Relaxed surfaces of Si2CuBAs4 (I-4)

Miller indices refer to the conventional cell with roughly a = 5.3 Å, c = 10.7 Å. A slab's termination, or an adsorbate's site, needn't be the most stable one. Unless it was free, the lattice is the bulk crystal's, which may come from another functional.

A (110) slab (12 As, 3 B, 3 Cu and 6 Si atoms), relaxed in r2SCAN with the first 8 atoms held:
24
Lattice="6.5001 0 0 -2.1831 6.1226 0 0 0 23.7024" pbc="T T F"
B 3.25 0 10.846
As 3.19 2.128 10.816
Si -1.092 3.061 10.846
As -0.958 5.464 10.875
As 2.127 5.412 12.55
Cu 0 0 12.718
Si 2.159 3.061 12.718
As -0.066 2.302 12.887
As 3.525 2.531 6.557
As -1.222 5.338 6.966
B 5.083 3.304 7.571
Si 2.898 0.584 7.723
Cu 2.314 2.835 8.703
As -0.055 2.409 8.81
Si 6.441 0.031 8.949
As 2.042 5.319 9.138
As 3.416 2.378 14.602
B -1.068 3.055 14.569
As -1.069 5.16 14.563
Si 1.136 6.095 14.606
Si 6.197 0.224 15.899
Cu 1.908 3.295 16.047
As -0.228 2.462 16.391
As 2.01 5.516 16.688

A (100) slab (16 As, 4 B, 4 Cu and 8 Si atoms), relaxed in r2SCAN with the first 12 atoms held:
32
Lattice="5.2973 0 0 0 10.6247 0 0 0 24.9301" pbc="T T F"
Si 0 0 11.141
Si 2.649 2.656 11.141
Cu 0 5.312 11.141
B 2.649 7.969 11.141
As 1.422 6.693 12.325
As 3.833 9.244 12.367
As 1.227 1.38 12.605
As 4.113 3.932 12.563
Cu 2.649 0 13.789
B 0 2.656 13.789
Si 2.649 5.312 13.789
Si 0 7.969 13.789
As 4.618 9.559 6.967
As 0.948 0.859 7.353
Cu 2.821 10.257 8.331
Si 5.188 7.949 8.61
B 0.217 2.009 8.759
Si 1.39 5.971 9.134
As 1.149 3.675 9.562
As 3.896 1.23 9.699
As 3.604 6.625 9.925
As 1.469 9.184 9.935
As 4.342 1.313 15.005
As 1.179 3.872 14.995
As 4.05 6.542 15.231
As 1.5 8.987 15.368
Si 1.258 0.659 15.796
B 2.431 7.322 16.171
Si 2.758 2.637 16.32
Cu 5.125 4.945 16.599
As 1.701 6.171 17.577
As 3.328 4.246 17.963

A (102) slab (24 As, 6 B, 6 Cu and 12 Si atoms), relaxed in r2SCAN with the first 16 atoms held:
48
Lattice="5.2973 0 0 0 15.0043 0 0 0 23.76" pbc="T T F"
As 3.833 5.68 10.821
Cu 0 0.021 10.927
Si 0 3.772 10.927
Si 0 7.523 10.927
As 4.071 9.535 10.865
B 0 11.275 10.927
As 4.113 13.044 10.96
As 3.875 1.835 11.063
As 1.422 0.163 12.741
As 1.184 11.312 12.697
B 2.649 1.902 12.803
As 1.464 3.672 12.835
Cu 2.649 5.653 12.803
Si 2.649 9.404 12.803
Si 2.649 13.155 12.803
As 1.227 7.467 12.939
As 4.062 9.416 6.414
As 4.081 1.631 7.112
As 3.933 13.305 7.107
As 3.517 5.723 7.163
Cu 4.835 3.821 7.528
Si 4.71 7.623 7.739
Si 4.743 11.154 7.733
B 4.985 14.965 7.843
Cu 3.065 9.4 8.716
As 1.287 0.05 9.001
Si 2.723 1.964 8.97
As 1.361 3.928 8.954
B 2.591 5.642 9.03
As 1.472 7.506 9.056
Si 2.616 13.102 9.073
As 1.261 11.11 9.206
As 4.206 5.78 14.541
As 3.823 1.892 14.605
B 5.236 7.576 14.624
Si 0.051 0.041 14.738
Si 0.076 3.695 14.75
As 4.092 9.384 14.666
As 3.949 13.016 14.795
Cu 0.338 11.197 14.947
Si 2.298 5.727 15.787
Si 2.124 9.662 15.954
B 2.301 13.136 16.073
Cu 2.146 1.809 16.2
As 1.012 7.624 16.441
As 1.203 14.74 16.741
As 1.253 3.89 16.758
As 1.508 11.564 17.075

A (121) slab (20 As, 5 B, 5 Cu and 10 Si atoms), relaxed in r2SCAN with the first 15 atoms held:
40
Lattice="6.5001 0 0 -0.0246 9.9183 0 0 0 25.5657" pbc="T T F"
As 2.19 2.136 10.868
Cu 0 1.415 10.981
As 1.127 5.832 11.234
Si 5.409 4.956 11.559
As 0.042 9.138 11.694
Si 4.317 8.498 12.137
As 5.275 2.72 12.439
B 3.25 2.122 12.715
As 4.349 6.385 13.18
Cu 2.159 5.664 13.293
As 3.31 0.162 13.547
Si 1.067 9.206 13.871
As 2.225 3.469 14.007
Si 0 2.829 14.449
As 0.933 6.969 14.751
As 1.904 1.419 7.251
As 0.947 3.702 7.786
Si 0.3 0.044 8.208
As 0.368 7.701 8.366
B 5.666 3.33 8.7
As 5.182 1.446 8.92
Cu 4.687 7.177 8.928
Si 2.996 0.706 9.278
As 4.468 4.878 9.324
Si 2.192 4.214 9.778
As 3.056 8.343 10.068
B 1.037 7.766 10.386
B 5.432 6.364 14.966
As 0.081 0.729 15.501
Cu 4.291 0.022 15.816
As 5.352 4.402 15.792
Si 3.127 3.577 16.237
As 4.359 7.586 16.246
Si 2.124 7.04 16.818
B 1.663 0.5 16.859
As 3.226 1.549 17.425
Cu 0.392 4.441 17.415
As 2.465 5.027 18.002
Si 5.227 8.873 17.984
As 1.219 8.819 18.098

A (101) slab (12 As, 3 B, 3 Cu and 6 Si atoms), relaxed in r2SCAN with the first 8 atoms held:
24
Lattice="5.2973 0 0 -2.6486 5.936 0 0 0 27.7055" pbc="T T F"
As 4.113 0.521 11.811
B 2.649 4.768 12.339
As 1.422 3.098 12.83
Si 2.649 1.209 13.524
As -1.464 5.362 14.006
Si 0 3.586 14.71
As 3.875 1.791 15.451
Cu 0 0.027 15.895
As -0.962 3.029 7.192
As 1.304 5.551 8.001
B -0.303 1.475 8.262
Si 2.702 3.717 8.698
As 1.356 1.82 9.302
Si 0.019 5.891 9.987
As -1.456 4.167 10.722
Cu 0.003 2.4 11.12
As 1.423 4.1 16.552
B 2.647 2.437 17.053
As 1.45 0.764 17.542
Si 0.059 4.84 18.382
As 3.789 2.995 18.762
Si 0.198 1.407 19.526
Cu 1.765 3.088 20.085
As 1.419 5.442 20.241

A (103) slab (32 As, 8 B, 8 Cu and 16 Si atoms), relaxed in r2SCAN with the first 22 atoms held:
64
Lattice="9.9184 0 0 2.8292 10.2098 0 0 0 25.9167" pbc="T T F"
As 1.283 0.873 11.129
As 2.698 5.978 11.129
Cu 4.26 4.316 11.486
Cu 5.675 9.421 11.486
As 4.913 0.114 11.976
As 6.328 5.219 11.976
Si 7.805 3.334 12.222
Si 9.219 8.439 12.222
As 10.018 4.24 12.492
As 11.433 9.345 12.492
Si 1.431 2.352 12.958
Si 2.845 7.457 12.958
As 3.671 3.004 13.292
As 5.085 8.109 13.292
B 4.975 1.37 13.694
B 6.39 6.475 13.694
As 6.957 2.049 14.073
As 8.372 7.154 14.073
Cu 8.52 0.388 14.43
Cu 9.934 5.492 14.43
As 0.669 1.29 14.92
As 2.084 6.395 14.92
As 2.212 0.806 7.446
Si 9.764 0.997 7.719
As 3.188 5.406 7.768
As 8.125 10.003 7.995
As 6.811 4.697 8.108
Cu 8.67 2.971 8.392
B 6.177 9.579 8.447
B 4.811 4.386 8.586
As 10.903 4.307 8.861
Cu 9.729 8.632 8.889
As 11.94 9.286 9.004
Si 2.072 2.236 9.321
Si 3.395 7.29 9.262
As 5.648 8.009 9.548
As 4.317 2.853 9.71
Si 5.744 1.012 9.92
Si 7.11 6.131 9.913
As 7.965 1.858 10.325
As 9.33 6.901 10.327
B 10.666 5.306 10.744
B 9.214 0.219 10.794
Si 3.542 4.518 15.138
Si 4.997 9.606 15.135
As 4.332 0.327 15.467
As 5.724 5.418 15.465
Si 6.899 3.424 15.963
Si 8.471 8.556 15.985
As 9.188 3.994 16.091
As 10.803 9.046 16.215
B 0.768 2.645 16.56
B 2.313 7.524 16.653
As 2.579 3.629 17.121
Cu 6.03 6.965 17.138
As 4.239 8.43 17.099
Si 8.047 0.826 17.331
Si 9.579 5.893 17.265
Cu 3.901 1.492 17.473
As 6.243 2.209 17.87
As 8.07 7.492 18.044
Si 1.991 0.316 18.129
As 1.839 5.984 18.118
As 10.003 1.696 18.338

A (114) slab (20 As, 5 B, 5 Cu and 10 Si atoms), relaxed in r2SCAN with the first 16 atoms held:
40
Lattice="7.4915 0 0 3.7457 9.1839 0 0 0 24.0901" pbc="T T F"
Cu 3.746 6.146 10.46
Si 7.491 6.146 10.46
As 3.578 8.448 10.52
As 7.66 8.496 10.485
As 1.843 2.429 11.403
Si 1.873 0.026 11.543
B 5.619 0.026 11.543
As 5.648 2.155 11.598
Si 3.746 3.09 12.627
Cu 7.491 3.09 12.627
As 3.914 5.441 12.652
As 7.323 5.392 12.687
As 9.334 8.557 13.57
B 5.619 6.154 13.71
Si 9.364 6.154 13.71
As 5.648 8.283 13.765
As 9.427 8.554 6.825
As 5.606 8.318 6.971
Si 8.429 6.622 7.609
B 6.436 6.694 7.734
As 7.656 2.363 8.113
As 3.568 2.316 8.193
Si 3.756 9.142 8.249
Cu 7.523 9.086 8.218
As 5.603 5.488 9.23
B 1.849 2.983 9.305
Si 5.629 2.99 9.27
As 9.381 5.204 9.357
As 3.565 2.282 14.899
As 7.513 2.363 14.905
Si 11.177 9.125 14.949
Cu 7.473 8.942 15.064
B 1.761 3.24 15.289
As 5.621 5.542 15.693
As 9.426 5.22 15.898
Si 5.563 3.15 16.24
Si 7.583 6.694 16.311
Cu 3.757 6.588 16.488
As 10.632 8.65 17.226
As 8.132 8.651 17.345

A (211) slab (20 As, 5 B, 5 Cu and 10 Si atoms), relaxed in r2SCAN with the first 15 atoms held:
40
Lattice="6.5001 0 0 0.0246 9.9183 0 0 0 25.2543" pbc="T T F"
Si 5.433 4.962 10.538
As 3.214 5.814 10.918
Si 4.342 1.42 11.116
As 2.117 2.187 11.248
B 3.275 7.796 11.694
As 1.25 8.417 11.915
Cu 2.183 4.255 12.273
As 6.493 4.849 12.697
Si 1.092 0.713 12.851
As 5.373 1.565 13.231
Si 0.025 7.089 13.429
As 4.3 7.856 13.56
B 5.433 3.547 14.007
As 3.408 4.168 14.228
Cu 4.342 0.005 14.585
As 3.072 7.307 7.146
As 2.096 3.427 7.895
B 4.509 6.24 8.045
As 0.948 0.501 8.102
Cu 4.376 4.204 8.288
Si 2.386 5.598 8.663
Si 2.62 9.024 8.736
As 6.296 6.4 8.886
B 1.214 2.184 9.368
As 5.635 2.734 9.592
Cu 0.312 8.699 9.733
As 4.382 9.073 10.361
As 2.18 0.689 14.869
Si 3.34 6.384 15.186
As 1.144 7.324 15.557
Si 2.151 2.837 15.781
As 6.393 3.659 15.87
B 1.251 9.37 16.198
As 5.799 0.118 16.507
Cu 6.17 5.863 16.524
Si 4.148 8.69 17.156
As 4.102 6.405 17.398
Si 5.492 2.19 17.597
As 3.017 2.286 17.932
As 2.3 9.781 18.026

A (213) slab (48 As, 12 B, 12 Cu and 24 Si atoms), relaxed in r2SCAN with the first 36 atoms held:
96
Lattice="6.5001 0 0 -2.1831 23.2935 0 0 0 25.9546" pbc="T T F"
As 0.032 6.772 10.859
As 2.19 18.419 10.859
Si 1.092 4.616 11.008
Si 3.25 16.263 11.008
As 3.117 8.375 11.35
As -1.225 20.021 11.35
Cu 4.342 6.423 11.5
Cu 0 18.07 11.5
As 0.066 10.075 11.708
As 2.225 21.722 11.708
B 1.092 8.23 11.993
B 3.25 19.877 11.993
As 1.152 0.472 12.085
As 3.31 12.119 12.085
Si 4.342 10.037 12.485
Si 0 21.684 12.485
As 4.373 2.354 12.828
As 0.032 14.001 12.828
Si 5.433 0.198 12.977
Si 1.092 11.845 12.977
As 0.958 3.956 13.319
As 3.117 15.603 13.319
Cu 2.183 2.005 13.47
Cu 4.342 13.652 13.47
As 4.408 5.656 13.677
As 0.066 17.303 13.677
B 5.433 3.812 13.962
B 1.092 15.459 13.962
As 1.152 7.7 14.054
As 3.31 19.347 14.054
Si 2.183 5.619 14.454
Si 4.342 17.266 14.454
As 4.373 9.582 14.797
As 0.032 21.229 14.797
Si 5.433 7.426 14.946
Si 1.092 19.073 14.946
As 5.189 6.17 7.079
As 0.73 17.754 7.264
As 2.046 7.972 7.522
B 3.225 6.38 7.575
As 4.367 19.164 7.735
Si 3.35 4.432 7.838
Cu 5.629 4.013 7.918
Cu 2.048 16.126 8.147
As 0.982 21.11 8.119
As 5.3 9.54 8.192
B -0.894 17.706 8.509
Si -0.046 7.53 8.596
Si 2.159 19.076 8.628
As -2.093 23 8.673
As 2.19 11.41 8.918
As 2.984 1.155 9.103
Si 3.184 9.304 9.127
As 5.186 12.951 9.097
Si -1.157 20.886 9.104
Cu 2.228 22.589 9.496
Cu -0.005 11.027 9.563
As 0.075 2.834 9.701
As 2.267 14.512 9.733
B 1.102 0.936 10.013
B 3.345 12.686 10.031
As -1.058 16.498 10.119
As 3.333 4.72 10.251
Si -0.008 14.345 10.447
Si 4.324 2.578 10.5
As 0.976 11.179 15.236
As 3.087 22.773 15.224
As 2.123 1.202 15.676
Cu 2.203 9.183 15.666
As 4.455 12.957 15.704
Cu 4.293 20.75 15.775
As 5.49 3.251 15.908
B -1.02 11.089 15.873
B 1.07 22.729 15.886
As 1.161 14.944 16.01
Si 2.159 12.832 16.446
Si 6.306 1.15 16.49
As 4.548 16.913 16.814
Si 3.489 2.692 16.948
As 2.242 4.96 16.858
Cu 2.269 16.698 17.012
Cu -0.037 4.97 17.083
Si -0.896 14.642 17.212
As 5.208 6.885 17.274
As 1.071 18.649 17.26
B -1.019 18.705 17.338
B 3.185 6.693 17.388
Si 2.577 20.539 17.57
Si 3.052 10.227 17.742
As 5.496 10.656 17.93
As 1.988 8.178 17.966
As 1.252 22.453 17.966
As -1.724 20.353 18.187
As 4.862 1.169 18.467
As 1.667 11.921 18.551
Si -0.335 8.473 18.812
